Relaxed structures: Pm-3m FeRh(100) on Fm-3m SrS(100)

2 cells of FeRh(100) on 1 of SrS(100), with [01-1] along [011]; the film is strained by +0.9% and +0.9% in the plane and −1.0% along its normal. The learned potential PET-MAD placed the film on the substrate, for up to three pairs of terminations. DFT then relaxed up to 6 Å on each side of the interface, with the rest of the substrate held and the rest of the film rigid, and the same atoms of each slab alone.

The interface (8 Fe, 8 Rh, 6 S and 6 Sr atoms), relaxed in r2SCAN+rVV10:
28
Lattice="4.2603 0 0 0 4.2603 0 0 0 40.96" pbc="T T F"
S 0.004 0.003 6.61
Sr 2.134 2.133 6.656
Sr 0.005 0.004 9.597
S 2.133 2.134 9.613
S 0 0 12.62
Sr 2.13 2.13 12.62
Sr 0 0 15.632
S 2.13 2.13 15.632
S 0.011 0.008 18.621
Sr 2.139 2.136 18.658
Sr 4.243 4.236 21.593
S 2.169 2.162 21.762
Rh 3.4 1.43 24.054
Rh 1.433 3.398 24.055
Fe 1.307 1.306 25.373
Fe 3.538 3.534 25.375
Rh 3.483 1.363 26.919
Rh 1.37 3.484 26.92
Fe 1.361 1.359 28.363
Fe 3.496 3.49 28.367
Rh 3.494 1.36 29.869
Rh 1.363 3.49 29.869
Fe 1.363 1.36 31.346
Fe 3.494 3.49 31.346
Rh 3.494 1.36 32.822
Rh 1.363 3.49 32.822
Fe 1.363 1.36 34.299
Fe 3.494 3.49 34.299

The slab of Fm-3m SrS(100) alone (6 S and 6 Sr atoms), relaxed in r2SCAN+rVV10:
12
Lattice="4.2603 0 0 0 4.2603 0 0 0 28.8" pbc="T T F"
S 0.004 0.003 6.886
Sr 2.134 2.133 6.931
Sr 0.005 0.004 9.873
S 2.133 2.134 9.889
S 0 0 12.895
Sr 2.13 2.13 12.895
Sr 0 0 15.908
S 2.13 2.13 15.908
Sr 2.128 2.127 18.925
S 4.259 4.258 18.915
S 2.129 2.126 21.924
Sr 4.26 4.255 21.868

The strained slab of Pm-3m FeRh(100) alone (8 Fe and 8 Rh atoms), relaxed in r2SCAN+rVV10:
16
Lattice="4.2603 0 0 0 4.2603 0 0 0 24" pbc="T T F"
Rh 3.521 1.384 6.94
Rh 1.391 3.514 6.94
Fe 1.391 1.384 8.22
Fe 3.521 3.514 8.22
Rh 3.521 1.384 9.793
Rh 1.391 3.514 9.793
Fe 1.391 1.384 11.229
Fe 3.521 3.514 11.229
Rh 3.521 1.384 12.738
Rh 1.391 3.514 12.738
Fe 1.391 1.384 14.215
Fe 3.521 3.514 14.215
Rh 3.521 1.384 15.692
Rh 1.391 3.514 15.692
Fe 1.391 1.384 17.169
Fe 3.521 3.514 17.169

The interface (8 Fe, 8 Rh, 6 S and 6 Sr atoms), relaxed in r2SCAN+rVV10:
28
Lattice="4.2603 0 0 0 4.2603 0 0 0 40.96" pbc="T T F"
S 0.004 0.003 6.589
Sr 2.134 2.133 6.635
Sr 0.005 0.004 9.577
S 2.133 2.134 9.592
S 0 0 12.599
Sr 2.13 2.13 12.599
Sr 0 0 15.612
S 2.13 2.13 15.612
S 4.242 0.024 18.609
Sr 2.112 2.153 18.617
Sr 4.208 0.008 21.586
S 2.097 2.199 21.619
Fe 2.424 2.554 24.096
Fe 0.452 0.927 24.412
Rh 2.547 0.669 25.713
Rh 0.358 2.953 25.677
Fe 0.4 0.771 27.187
Fe 2.499 2.825 27.15
Rh 0.378 2.875 28.65
Rh 2.519 0.719 28.66
Fe 0.382 0.732 30.141
Fe 2.512 2.862 30.141
Rh 2.512 0.732 31.618
Rh 0.382 2.862 31.618
Fe 0.382 0.732 33.094
Fe 2.512 2.862 33.094
Rh 2.512 0.732 34.571
Rh 0.382 2.862 34.571

The strained slab of Pm-3m FeRh(100) alone (8 Fe and 8 Rh atoms), relaxed in r2SCAN+rVV10:
16
Lattice="4.2603 0 0 0 4.2603 0 0 0 24" pbc="T T F"
Fe 2.29 0.108 6.882
Fe 4.152 1.973 6.882
Rh 2.115 2.146 8.285
Rh 0.068 4.194 8.284
Fe 0.002 2.082 9.771
Fe 2.18 4.259 9.771
Rh 2.146 2.115 11.245
Rh 0.036 4.226 11.245
Fe 0.026 2.106 12.738
Fe 2.156 4.236 12.738
Rh 2.156 2.106 14.215
Rh 0.026 4.236 14.215
Fe 0.026 2.106 15.692
Fe 2.156 4.236 15.692
Rh 2.156 2.106 17.169
Rh 0.026 4.236 17.169
